Crystal record: MgAg2GeS4 (P-42m)

MgAg2GeS4 was modelled from MgAg2SnS4 (P-42m; itself a constructed crystal) by replacing Sn by Ge.

How was it computed?
Structure relaxed by r2SCAN in the program VASP. Also run on that structure: the hybrid HSE06 (VASP).

Computing times, on virtual CPUs of a shared Intel Xeon server
Method | k-points | One run
r2SCAN (VASP) | 5×5×5 | not given
r2SCAN+D3(BJ) (GPAW) | 5×5×5 | 2 min on 2 CPUs
MVS (VASP) | 5×5×5 | not given
HSE06 (VASP) | 3×3×3 | not given
One run is the wall time to compute the 8-atom cell from scratch, at fixed geometry with those k-points, plus any analysis of its bands, orbitals and charges, which differs between methods.

The formation energy's elemental references include the S8 molecule. A mobility here is the drift mobility that phonons alone allow, with no impurities, defects or alloy disorder; a Hall mobility can be 0.6 to 2 times that. It is from the Boltzmann equation at the r2SCAN geometry, with bands fitted to a separate HSE06 run and spin–orbit coupling added. The phonons and couplings are PBEsol's, as the program for them takes no meta-GGA. The phonons are adjusted to match the speeds of sound and zone-centre vibrations of r2SCAN (VASP), and PBEsol's permittivity is lowered by a rule tuned to measured ones. In tests with r2SCAN the mobility was 0.7 to 1.2 times the highest measured one for the purest crystals (Si, Ge, GaAs and InP). Across 33 crystals this ratio was typically 1.3, as it was with PBEsol, and between 0.8 and 5 in four cases out of five. A change of under about 10% can be numerical. For holes, two kinds of valley lie so close in energy that HSE06's usual error could change the mobility greatly.

Where are the atoms?
Tetragonal, P-42m (No. 111), with a = 5.499 Å, c = 5.903 Å
Mg 1b (1/2, 1/2, 1/2)
S 4n (0.233, 0.233, 0.277)
Ag 2e (0, 1/2, 0)
Ge 1c (0, 0, 1/2)

What is known of its stability?
At 0 K, r2SCAN finds no imaginary vibration at the zone centre.

What does the calculation predict?
Method | Band gap (eV) | Formation energy (eV/atom) | Volume per atom (Å³) | Electron mobility at 300 K (mean over directions), in cm²/(V s)
r2SCAN | 0.92 | −0.630 | 22.31 | 220
HSE06 | 1.70 | n/a | n/a | n/a

In r2SCAN the gap is indirect; the valence edge is mainly S p and Ag d; the conduction edge is mainly Ge s and S p. Local-orbital LDA in the program SIESTA disagrees on the band gap, giving 0.38 eV.